Relaxed structures from a DFT study of a neutral O atom on N's site in clean InN(0001)-2×2 with In adatoms

They can include metastable forms and reference structures, such as a clean host or a free molecule. Learned potentials proposed many of the starting structures, and made any amorphous part.

A slab (B3F9H9In63N59O), relaxed in r2SCAN+rVV10 with the first 45 atoms held:
144
Lattice="12.2549 0 0 -6.1275 10.6131 0 0 0 30" pbc="T T F"
F 0.753 0.077 6
F 2.754 1.078 6
F 8.748 2.382 6
F 6.88 3.615 6
F 8.882 4.616 6
F 2.62 5.92 6
F 0.753 7.153 6
F 2.754 8.154 6
F -3.507 9.457 6
B 2.042 0 6.457
B 8.17 3.538 6.457
B 2.042 7.075 6.457
H 8.17 0 6.987
H -1.021 1.769 6.987
H 5.106 1.769 6.987
H 2.042 3.538 6.987
H -1.021 5.307 6.987
H 5.106 5.307 6.987
H -4.085 7.075 6.987
H -1.021 8.844 6.987
H 5.106 8.844 6.987
N 2.042 0 7.997
N 8.17 0 7.997
N -1.021 1.769 7.997
N 5.106 1.769 7.997
N 2.042 3.538 7.997
N 8.17 3.538 7.997
N -1.021 5.307 7.997
N 5.106 5.307 7.997
N -4.085 7.075 7.997
N 2.042 7.075 7.997
N -1.021 8.844 7.997
N 5.106 8.844 7.997
In 4.085 0 8.685
In 10.213 0 8.685
In 1.021 1.769 8.685
In 7.149 1.769 8.685
In -2.042 3.538 8.685
In 4.085 3.538 8.685
In 1.021 5.307 8.685
In 7.149 5.307 8.685
In -2.043 7.075 8.685
In 4.085 7.075 8.685
In -5.106 8.844 8.685
In 1.021 8.844 8.685
N 4.094 -0.001 10.848
N 10.21 0.002 10.835
N 1.017 1.777 10.842
N 7.145 1.761 10.847
N -2.035 3.536 10.846
N 4.084 3.538 10.837
N 1.02 5.298 10.846
N 7.144 5.314 10.842
N -2.043 7.078 10.835
N 4.093 7.073 10.846
N 7.147 8.837 10.846
N 1.016 8.852 10.842
In 2.041 0.003 11.53
In 8.168 3.541 11.531
In -1.021 5.306 11.546
In 2.04 7.079 11.529
In 5.107 8.844 11.546
In -1.017 1.77 11.555
In 5.107 1.769 11.553
In 2.04 3.534 11.557
In 5.11 5.307 11.557
In 8.167 7.072 11.555
In -1.017 8.845 11.556
In 2.04 10.61 11.557
N 2.039 0.008 13.699
N -1.013 1.768 13.713
N 5.105 1.771 13.712
N 2.041 3.531 13.716
N 8.165 3.545 13.699
N -1.022 5.309 13.699
N 5.113 5.305 13.716
N 2.038 7.084 13.695
N 8.167 7.068 13.713
N -1.014 8.844 13.716
N 5.105 8.846 13.699
N 2.039 10.607 13.716
In 10.214 -0.001 14.396
In 1.022 1.766 14.436
In 7.153 1.772 14.391
In -2.044 3.539 14.387
In 4.083 3.54 14.4
In 1.021 5.311 14.387
In 7.151 5.305 14.435
In -2.042 7.074 14.395
In 4.082 7.078 14.387
In -5.107 8.847 14.386
In 1.023 8.841 14.436
In -2.047 10.611 14.39
N 10.212 -0.001 16.548
N -2.043 3.54 16.541
N 1.02 5.307 16.542
N -2.041 7.074 16.547
N 4.085 7.077 16.541
N -5.108 8.846 16.541
N 4.084 0.002 16.557
N 1.02 1.768 16.624
N 7.147 1.77 16.559
N 4.085 3.537 16.566
N 7.149 5.306 16.623
N 1.021 8.843 16.624
In 5.106 1.768 17.21
In 8.191 0.024 17.258
In 11.195 1.771 17.26
In 8.193 3.513 17.261
In 2.05 3.569 17.258
In -1.02 5.306 17.261
In 5.074 5.316 17.259
In 2.062 7.042 17.261
In -4.067 7.109 17.256
In -1.054 8.839 17.26
In 5.107 8.844 17.261
In -4.075 10.581 17.261
O 5.108 1.772 19.324
N 8.179 0.035 19.442
N 11.188 1.77 19.443
N 8.181 3.503 19.447
N 2.066 3.564 19.442
N -1.02 5.306 19.364
N 5.071 5.3 19.445
N 2.065 7.037 19.444
N -4.063 7.115 19.437
N 5.105 8.845 19.364
N -1.058 8.853 19.445
N -4.06 10.585 19.446
In 1.009 1.767 19.816
In 7.154 5.317 19.815
In 1.025 8.833 19.816
In 7.228 1.768 20.324
In -2.031 3.547 20.29
In 4.044 3.606 20.321
In 1.009 5.31 20.292
In -2.043 7.06 20.288
In 4.087 7.09 20.29
In 7.135 8.836 20.291
In -2.083 10.542 20.329
In 4.093 10.605 20.288
In 5.107 1.775 22.128
In -1.018 5.316 22.262
In 5.109 8.854 22.261

A slab (B3F9H9In63N59O), relaxed in r2SCAN+rVV10 with the first 45 atoms held:
144
Lattice="12.2549 0 0 -6.1275 10.6131 0 0 0 30" pbc="T T F"
F 0.753 0.077 6
F 2.754 1.078 6
F 8.748 2.382 6
F 6.88 3.615 6
F 8.882 4.616 6
F 2.62 5.92 6
F 0.753 7.153 6
F 2.754 8.154 6
F -3.507 9.457 6
B 2.042 0 6.457
B 8.17 3.538 6.457
B 2.042 7.075 6.457
H 8.17 0 6.987
H -1.021 1.769 6.987
H 5.106 1.769 6.987
H 2.042 3.538 6.987
H -1.021 5.307 6.987
H 5.106 5.307 6.987
H -4.085 7.075 6.987
H -1.021 8.844 6.987
H 5.106 8.844 6.987
N 2.042 0 7.997
N 8.17 0 7.997
N -1.021 1.769 7.997
N 5.106 1.769 7.997
N 2.042 3.538 7.997
N 8.17 3.538 7.997
N -1.021 5.307 7.997
N 5.106 5.307 7.997
N -4.085 7.075 7.997
N 2.042 7.075 7.997
N -1.021 8.844 7.997
N 5.106 8.844 7.997
In 4.085 0 8.685
In 10.213 0 8.685
In 1.021 1.769 8.685
In 7.149 1.769 8.685
In -2.042 3.538 8.685
In 4.085 3.538 8.685
In 1.021 5.307 8.685
In 7.149 5.307 8.685
In -2.043 7.075 8.685
In 4.085 7.075 8.685
In -5.106 8.844 8.685
In 1.021 8.844 8.685
N 10.211 0.001 10.835
N 1.017 1.777 10.844
N 7.147 1.761 10.846
N -2.035 3.536 10.846
N 4.084 3.54 10.837
N 1.019 5.298 10.847
N 7.144 5.314 10.842
N -2.044 7.078 10.835
N 4.093 7.074 10.846
N 7.146 8.835 10.845
N 1.017 8.852 10.841
N -2.034 10.611 10.846
In 2.041 0.001 11.528
In 5.108 1.768 11.547
In 8.167 3.542 11.531
In -1.022 5.306 11.547
In 2.041 7.08 11.53
In 5.107 8.844 11.549
In -1.019 1.769 11.554
In 2.04 3.535 11.559
In 5.111 5.308 11.556
In 8.168 7.072 11.556
In -1.016 8.845 11.557
In 2.04 10.61 11.556
N 2.039 0.004 13.695
N -1.017 1.767 13.713
N 5.107 1.77 13.702
N 2.04 3.532 13.722
N 8.164 3.548 13.699
N -1.024 5.31 13.702
N 5.115 5.307 13.715
N 2.039 7.086 13.698
N 8.168 7.069 13.714
N -1.011 8.843 13.716
N 5.105 8.846 13.703
N 2.04 10.606 13.714
In 4.083 0 14.388
In 1.019 1.76 14.422
In 7.151 1.772 14.391
In 4.092 3.537 14.393
In 10.208 3.539 14.388
In 1.018 5.316 14.384
In 7.151 5.307 14.439
In -2.043 7.077 14.399
In 4.082 7.077 14.393
In -5.107 8.845 14.391
In 1.025 8.843 14.44
In 4.084 10.61 14.4
N 4.085 0.001 16.543
N 7.148 1.772 16.548
N 10.211 3.538 16.544
N 1.015 5.311 16.549
N 4.083 7.075 16.547
N 7.147 8.845 16.548
N 1.017 1.762 16.618
N 4.089 3.535 16.556
N 7.146 5.312 16.629
N -2.041 7.077 16.553
N 1.027 8.844 16.629
N 4.085 10.611 16.554
In 2.051 3.559 17.172
In 8.188 0.034 17.267
In 5.109 1.763 17.262
In 11.197 1.769 17.257
In 8.185 3.513 17.259
In -1.028 5.306 17.262
In 5.069 5.31 17.268
In 2.062 7.044 17.271
In -4.067 7.11 17.266
In -1.05 8.847 17.257
In 5.106 8.843 17.269
In -4.067 10.581 17.258
N 5.096 1.778 19.365
N 11.203 1.779 19.442
O 2.042 3.54 19.354
N 8.186 3.519 19.447
N -1.01 5.301 19.365
N 5.109 8.847 19.368
N -1.045 8.851 19.446
N -4.059 10.593 19.442
N 8.184 0.049 19.459
N 5.049 5.296 19.453
N 2.061 7.019 19.455
N -4.051 7.113 19.457
In 7.138 5.32 19.818
In 1.038 8.841 19.817
In 1.001 1.733 19.874
In 4.086 0.004 20.26
In 7.129 1.792 20.259
In -2.039 3.539 20.252
In -2.012 7.071 20.253
In 4.091 7.087 20.291
In 7.146 8.843 20.302
In 4.084 10.609 20.304
In 4.107 3.538 20.354
In 1.008 5.327 20.367
In 5.104 1.69 22.28
In -1.11 5.262 22.282
In 5.115 8.857 22.262

A slab (B3F9H9In63N59O), relaxed in r2SCAN+rVV10 with the first 45 atoms held:
144
Lattice="12.2549 0 0 -6.1275 10.6131 0 0 0 30" pbc="T T F"
F 0.753 0.077 6
F 2.754 1.078 6
F 8.748 2.382 6
F 6.88 3.615 6
F 8.882 4.616 6
F 2.62 5.92 6
F 0.753 7.153 6
F 2.754 8.154 6
F -3.507 9.457 6
B 2.042 0 6.457
B 8.17 3.538 6.457
B 2.042 7.075 6.457
H 8.17 0 6.987
H -1.021 1.769 6.987
H 5.106 1.769 6.987
H 2.042 3.538 6.987
H -1.021 5.307 6.987
H 5.106 5.307 6.987
H -4.085 7.075 6.987
H -1.021 8.844 6.987
H 5.106 8.844 6.987
N 2.042 0 7.997
N 8.17 0 7.997
N -1.021 1.769 7.997
N 5.106 1.769 7.997
N 2.042 3.538 7.997
N 8.17 3.538 7.997
N -1.021 5.307 7.997
N 5.106 5.307 7.997
N -4.085 7.075 7.997
N 2.042 7.075 7.997
N -1.021 8.844 7.997
N 5.106 8.844 7.997
In 4.085 0 8.685
In 10.213 0 8.685
In 1.021 1.769 8.685
In 7.149 1.769 8.685
In -2.042 3.538 8.685
In 4.085 3.538 8.685
In 1.021 5.307 8.685
In 7.149 5.307 8.685
In -2.043 7.075 8.685
In 4.085 7.075 8.685
In -5.106 8.844 8.685
In 1.021 8.844 8.685
N 4.094 -0.001 10.848
N 10.211 0.002 10.834
N 1.017 1.778 10.843
N 7.145 1.76 10.848
N -2.034 3.536 10.844
N 4.084 3.539 10.843
N 1.019 5.297 10.847
N 7.143 5.314 10.844
N -2.043 7.077 10.834
N 4.094 7.073 10.848
N 7.146 8.836 10.844
N 1.016 8.852 10.84
In 2.04 0.001 11.528
In 5.109 1.765 11.549
In 8.17 3.541 11.529
In -1.023 5.306 11.548
In 2.04 7.08 11.528
In 5.108 8.846 11.548
In -1.019 1.769 11.555
In 2.036 3.534 11.556
In 5.112 5.31 11.556
In 8.168 7.073 11.555
In -1.017 8.843 11.556
In 2.041 10.608 11.556
N 2.037 0.005 13.693
N -1.013 1.769 13.711
N 5.106 1.771 13.72
N 2.041 3.531 13.73
N 8.17 3.545 13.694
N -1.022 5.308 13.701
N 5.113 5.305 13.73
N 2.036 7.087 13.692
N 8.167 7.069 13.711
N -1.014 8.844 13.713
N 5.106 8.846 13.701
N 2.04 10.607 13.713
In 4.085 3.537 14.338
In 10.214 0.001 14.401
In 1.019 1.757 14.434
In 7.161 1.773 14.391
In -2.042 3.538 14.396
In 1.018 5.32 14.389
In 7.161 5.303 14.434
In -2.043 7.075 14.401
In 4.075 7.085 14.389
In -5.106 8.845 14.396
In 1.021 8.845 14.44
In -2.052 10.606 14.39
N 4.074 0.012 16.543
N 7.143 1.784 16.543
N -2.038 3.537 16.548
O 4.082 3.543 16.541
N 1.037 5.311 16.541
N 4.073 7.065 16.54
N 7.147 8.839 16.548
N 10.214 0.002 16.551
N 1.039 1.768 16.614
N 7.14 5.29 16.613
N -2.046 7.075 16.551
N 1.017 8.85 16.621
In 8.189 0.031 17.272
In 5.14 1.709 17.297
In 11.205 1.769 17.278
In 8.198 3.51 17.287
In 2 3.569 17.293
In -1.021 5.309 17.274
In 5.101 5.362 17.295
In -4.07 7.1 17.276
In 2.053 7.057 17.287
In -1.059 8.843 17.274
In 5.105 8.846 17.274
In -4.075 10.575 17.287
N 8.182 0.039 19.447
N 5.096 1.786 19.366
N 2.069 3.568 19.44
N -1.014 5.305 19.367
N 5.064 5.298 19.445
N 5.104 8.838 19.367
N 11.202 1.767 19.455
N 8.193 3.504 19.462
N 2.06 7.045 19.461
N -4.067 7.1 19.452
N -1.063 8.852 19.452
N -4.068 10.576 19.462
In 1.018 8.847 19.845
In 1.023 1.763 19.864
In 7.15 5.301 19.864
In 4.081 0.005 20.302
In 7.146 1.773 20.303
In -2.031 3.541 20.298
In 4.079 3.542 20.319
In 1.02 5.307 20.312
In -2.036 7.069 20.286
In 4.084 7.081 20.309
In 7.142 8.833 20.3
In 4.082 10.603 20.285
In 5.11 1.772 22.253
In -1.025 5.312 22.26
In 5.114 8.86 22.256

A slab (B3F9H9In63N59O), relaxed in r2SCAN+rVV10 with the first 45 atoms held:
144
Lattice="12.2549 0 0 -6.1275 10.6131 0 0 0 30" pbc="T T F"
F 0.753 0.077 6
F 2.754 1.078 6
F 8.748 2.382 6
F 6.88 3.615 6
F 8.882 4.616 6
F 2.62 5.92 6
F 0.753 7.153 6
F 2.754 8.154 6
F -3.507 9.457 6
B 2.042 0 6.457
B 8.17 3.538 6.457
B 2.042 7.075 6.457
H 8.17 0 6.987
H -1.021 1.769 6.987
H 5.106 1.769 6.987
H 2.042 3.538 6.987
H -1.021 5.307 6.987
H 5.106 5.307 6.987
H -4.085 7.075 6.987
H -1.021 8.844 6.987
H 5.106 8.844 6.987
N 2.042 0 7.997
N 8.17 0 7.997
N -1.021 1.769 7.997
N 5.106 1.769 7.997
N 2.042 3.538 7.997
N 8.17 3.538 7.997
N -1.021 5.307 7.997
N 5.106 5.307 7.997
N -4.085 7.075 7.997
N 2.042 7.075 7.997
N -1.021 8.844 7.997
N 5.106 8.844 7.997
In 4.085 0 8.685
In 10.213 0 8.685
In 1.021 1.769 8.685
In 7.149 1.769 8.685
In -2.042 3.538 8.685
In 4.085 3.538 8.685
In 1.021 5.307 8.685
In 7.149 5.307 8.685
In -2.043 7.075 8.685
In 4.085 7.075 8.685
In -5.106 8.844 8.685
In 1.021 8.844 8.685
N 10.211 0.001 10.836
N 7.147 1.761 10.845
N -2.035 3.536 10.847
N 4.084 3.54 10.836
N 1.019 5.299 10.847
N 7.144 5.314 10.841
N -2.044 7.077 10.834
N 4.093 7.074 10.845
N 7.147 8.835 10.847
N 1.016 8.852 10.841
N -2.034 10.611 10.847
N 1.016 1.776 10.85
In 5.109 1.768 11.548
In 8.166 3.541 11.531
In -1.022 5.307 11.548
In 2.041 7.08 11.531
In 5.106 8.842 11.548
In -4.084 10.611 11.526
In 11.232 1.769 11.553
In 2.043 3.539 11.553
In 5.111 5.308 11.557
In 8.168 7.07 11.557
In -1.016 8.843 11.557
In 2.038 10.609 11.557
N 2.04 0.005 13.708
N -1.017 1.768 13.725
N 5.108 1.771 13.702
N 2.042 3.534 13.725
N 8.167 3.546 13.696
N -1.023 5.311 13.701
N 5.113 5.305 13.713
N 2.038 7.083 13.697
N 8.167 7.069 13.714
N -1.014 8.844 13.714
N 5.104 8.844 13.701
N 2.041 10.606 13.714
In 4.091 0.002 14.393
In 1.023 1.766 14.356
In 7.153 1.772 14.396
In -2.049 3.547 14.393
In 4.094 3.537 14.402
In 1.017 5.317 14.393
In 7.15 5.304 14.437
In -2.043 7.078 14.405
In 4.081 7.074 14.396
In 1.023 8.842 14.437
In 7.144 8.84 14.393
In 4.082 10.605 14.401
N 4.075 0.015 16.546
N 7.155 1.77 16.548
N -2.027 3.537 16.546
N 1.013 5.293 16.546
N 4.08 7.07 16.548
N -5.115 8.86 16.546
N 10.229 0 16.552
O 1.021 1.768 16.587
N 4.076 3.523 16.552
N 7.148 5.305 16.619
N -2.046 7.081 16.554
N 1.021 8.843 16.619
In 8.187 0.026 17.273
In 5.118 1.768 17.285
In 11.147 1.77 17.302
In 8.189 3.512 17.277
In 2.084 3.613 17.3
In -1.027 5.316 17.285
In 5.074 5.305 17.276
In 2.056 7.046 17.277
In -4.074 7.104 17.273
In -1.053 8.849 17.275
In 5.1 8.833 17.285
In -4.042 10.538 17.303
N 8.194 0.031 19.449
N 5.11 1.769 19.377
N 2.052 3.556 19.447
N -1.023 5.31 19.377
N -4.071 7.112 19.449
N 5.105 8.841 19.377
N 11.211 1.769 19.451
N 8.195 3.505 19.455
N 5.066 5.301 19.454
N 2.057 7.038 19.455
N -1.062 8.851 19.454
N -4.074 10.594 19.452
In 7.148 5.305 19.84
In 1.02 8.844 19.84
In 1.02 1.768 19.902
In 4.089 0.008 20.311
In 7.148 1.766 20.288
In -2.038 3.545 20.312
In 4.086 3.531 20.31
In 1.014 5.304 20.313
In -2.045 7.074 20.285
In 4.086 7.078 20.287
In 7.141 8.841 20.311
In 4.086 10.606 20.311
In 5.122 1.777 22.266
In -1.025 5.327 22.265
In 5.104 8.84 22.265

A slab (B3F9H9In63N59O), relaxed in r2SCAN+rVV10 with the first 45 atoms held:
144
Lattice="12.2549 0 0 -6.1275 10.6131 0 0 0 30" pbc="T T F"
F 0.753 0.077 6
F 2.754 1.078 6
F 8.748 2.382 6
F 6.88 3.615 6
F 8.882 4.616 6
F 2.62 5.92 6
F 0.753 7.153 6
F 2.754 8.154 6
F -3.507 9.457 6
B 2.042 0 6.457
B 8.17 3.538 6.457
B 2.042 7.075 6.457
H 8.17 0 6.987
H -1.021 1.769 6.987
H 5.106 1.769 6.987
H 2.042 3.538 6.987
H -1.021 5.307 6.987
H 5.106 5.307 6.987
H -4.085 7.075 6.987
H -1.021 8.844 6.987
H 5.106 8.844 6.987
N 2.042 0 7.997
N 8.17 0 7.997
N -1.021 1.769 7.997
N 5.106 1.769 7.997
N 2.042 3.538 7.997
N 8.17 3.538 7.997
N -1.021 5.307 7.997
N 5.106 5.307 7.997
N -4.085 7.075 7.997
N 2.042 7.075 7.997
N -1.021 8.844 7.997
N 5.106 8.844 7.997
In 4.085 0 8.685
In 10.213 0 8.685
In 1.021 1.769 8.685
In 7.149 1.769 8.685
In -2.042 3.538 8.685
In 4.085 3.538 8.685
In 1.021 5.307 8.685
In 7.149 5.307 8.685
In -2.043 7.075 8.685
In 4.085 7.075 8.685
In -5.106 8.844 8.685
In 1.021 8.844 8.685
N 10.21 0.002 10.834
N 1.013 1.777 10.839
N -2.035 3.536 10.844
N 4.085 3.538 10.85
N 1.019 5.298 10.844
N 7.145 5.317 10.839
N -2.044 7.078 10.834
N 4.093 7.073 10.844
N 1.017 8.85 10.839
N 7.146 8.837 10.844
N 4.093 0 10.862
N 7.144 1.761 10.862
In 2.029 0.004 11.531
In 5.106 1.769 11.492
In 8.173 3.551 11.531
In 2.042 7.076 11.535
In -1.021 1.77 11.561
In 2.029 3.534 11.557
In -1.021 5.306 11.55
In 5.116 5.316 11.557
In 8.169 7.075 11.561
In -1.012 8.836 11.557
In 5.106 8.844 11.55
In 2.044 10.6 11.557
N 2.045 0.022 13.694
N -1.019 1.769 13.714
O 5.106 1.772 13.696
N 2.047 3.517 13.711
N 8.151 3.548 13.694
N -1.022 5.309 13.701
N 5.123 5.294 13.71
N -4.084 7.074 13.714
N 2.041 7.079 13.697
N 5.106 8.847 13.701
N -1.005 8.856 13.711
N 2.025 10.605 13.711
In 7.214 1.773 14.427
In -2.044 3.542 14.407
In 4.053 3.594 14.436
In 1.02 5.31 14.407
In -2.04 7.074 14.415
In 4.084 7.079 14.407
In -5.108 8.849 14.407
In -2.077 10.56 14.426
In 4.086 10.611 14.415
In 1.011 1.767 14.46
In 7.157 5.315 14.46
In 1.029 8.832 14.46
N 4.089 0.011 16.548
N 7.136 1.77 16.549
N 10.207 0.001 16.558
N 1.019 1.767 16.629
N 4.091 3.528 16.555
N 10.206 3.537 16.551
N 1.024 5.304 16.552
N 7.149 5.307 16.629
N -2.041 7.08 16.558
N 4.086 7.071 16.551
N -5.103 8.849 16.552
N 1.022 8.841 16.629
In 8.184 0.025 17.292
In 5.106 1.768 17.309
In 11.196 1.77 17.29
In 8.186 3.513 17.295
In 2.054 3.564 17.292
In -1.021 5.306 17.285
In 5.077 5.31 17.294
In 2.061 7.043 17.292
In -4.068 7.108 17.289
In -1.051 8.844 17.294
In 5.107 8.844 17.285
In -4.072 10.587 17.296
N 5.107 1.77 19.392
N -1.021 5.307 19.377
N 5.107 8.845 19.377
N 8.186 0.034 19.461
N 11.196 1.77 19.465
N 8.186 3.502 19.467
N 2.062 3.57 19.462
N 5.067 5.304 19.466
N 2.062 7.043 19.466
N -4.067 7.107 19.461
N -1.06 8.848 19.466
N -4.063 10.581 19.467
In 1.02 1.768 19.863
In 7.148 5.306 19.864
In 1.021 8.843 19.862
In 4.087 0.003 20.321
In 7.148 1.765 20.322
In -2.039 3.544 20.305
In 4.082 3.536 20.316
In 1.016 5.305 20.31
In -2.042 7.071 20.307
In 4.089 7.082 20.307
In 7.145 8.842 20.31
In 4.086 10.609 20.306
In 5.108 1.78 22.266
In -1.021 5.313 22.264
In 5.109 8.852 22.264

A slab (B3F9H9In63N59O), relaxed in r2SCAN+rVV10 with the first 45 atoms held:
144
Lattice="12.2549 0 0 -6.1275 10.6131 0 0 0 30" pbc="T T F"
F 0.753 0.077 6
F 2.754 1.078 6
F 8.748 2.382 6
F 6.88 3.615 6
F 8.882 4.616 6
F 2.62 5.92 6
F 0.753 7.153 6
F 2.754 8.154 6
F -3.507 9.457 6
B 2.042 0 6.457
B 8.17 3.538 6.457
B 2.042 7.075 6.457
H 8.17 0 6.987
H -1.021 1.769 6.987
H 5.106 1.769 6.987
H 2.042 3.538 6.987
H -1.021 5.307 6.987
H 5.106 5.307 6.987
H -4.085 7.075 6.987
H -1.021 8.844 6.987
H 5.106 8.844 6.987
N 2.042 0 7.997
N 8.17 0 7.997
N -1.021 1.769 7.997
N 5.106 1.769 7.997
N 2.042 3.538 7.997
N 8.17 3.538 7.997
N -1.021 5.307 7.997
N 5.106 5.307 7.997
N -4.085 7.075 7.997
N 2.042 7.075 7.997
N -1.021 8.844 7.997
N 5.106 8.844 7.997
In 4.085 0 8.685
In 10.213 0 8.685
In 1.021 1.769 8.685
In 7.149 1.769 8.685
In -2.042 3.538 8.685
In 4.085 3.538 8.685
In 1.021 5.307 8.685
In 7.149 5.307 8.685
In -2.043 7.075 8.685
In 4.085 7.075 8.685
In -5.106 8.844 8.685
In 1.021 8.844 8.685
N 10.213 0.002 10.834
N 7.145 1.761 10.844
N -2.036 3.536 10.844
N 4.083 3.539 10.849
N 7.143 5.314 10.84
N -2.043 7.076 10.834
N 4.095 7.076 10.844
N 7.147 8.837 10.844
N 1.017 8.851 10.84
N -2.033 10.609 10.844
N 1.018 1.778 10.856
N 1.02 5.298 10.861
In 5.111 1.758 11.55
In 2.041 3.535 11.498
In 8.165 3.54 11.535
In 2.047 7.087 11.532
In -4.081 10.607 11.532
In 11.228 1.77 11.558
In -1.031 5.305 11.55
In 5.115 5.317 11.557
In 8.168 7.072 11.558
In -1.016 8.842 11.561
In 5.109 8.846 11.554
In 2.041 10.61 11.558
N 2.046 0.022 13.694
N -1.006 1.782 13.711
N 5.09 1.769 13.7
O 2.041 3.532 13.705
N 8.16 3.546 13.697
N -1.016 5.295 13.701
N 5.098 5.307 13.711
N 2.047 7.071 13.694
N 8.167 7.069 13.712
N -1.011 8.838 13.714
N 5.109 8.852 13.704
N 2.04 10.606 13.712
In 10.21 0.002 14.415
In 7.15 1.769 14.406
In 4.148 3.537 14.436
In 10.198 3.538 14.416
In 0.991 5.364 14.427
In -2.046 7.074 14.415
In 4.088 7.087 14.415
In -5.103 8.846 14.407
In -2.04 10.603 14.416
In 0.992 1.712 14.473
In 7.151 5.307 14.45
In 1.025 8.844 14.451
N 1.026 5.295 16.549
N 10.214 0.004 16.559
N 1.025 1.774 16.618
N 7.143 1.768 16.551
N 4.07 3.536 16.555
N 10.208 3.535 16.558
N 7.142 5.303 16.622
N -2.042 7.07 16.558
N 4.084 7.076 16.557
N -5.104 8.848 16.553
N 1.022 8.837 16.623
N -2.045 10.609 16.558
In 8.184 0.027 17.284
In 5.105 1.761 17.294
In 11.197 1.771 17.297
In 8.18 3.507 17.291
In 2.055 3.563 17.308
In -1.027 5.302 17.293
In 5.071 5.311 17.294
In 2.062 7.046 17.295
In -4.072 7.102 17.284
In -1.053 8.84 17.29
In 5.108 8.846 17.288
In -4.065 10.581 17.299
N 5.104 1.772 19.382
N -1.018 5.305 19.382
N 5.106 8.843 19.379
N 8.188 0.03 19.457
N 11.199 1.768 19.469
N 8.188 3.503 19.465
N 2.057 3.568 19.471
N 5.066 5.304 19.465
N 2.06 7.039 19.467
N -4.068 7.105 19.458
N -1.06 8.844 19.465
N -4.068 10.581 19.47
In 1.02 1.766 19.882
In 7.147 5.303 19.862
In 1.02 8.843 19.86
In 4.088 0.004 20.313
In 7.145 1.764 20.307
In -2.041 3.541 20.309
In 4.084 3.533 20.318
In 1.016 5.306 20.325
In -2.043 7.07 20.305
In 4.087 7.08 20.308
In 7.144 8.838 20.309
In 4.083 10.606 20.306
In 5.114 1.774 22.264
In -1.03 5.313 22.267
In 5.11 8.851 22.266
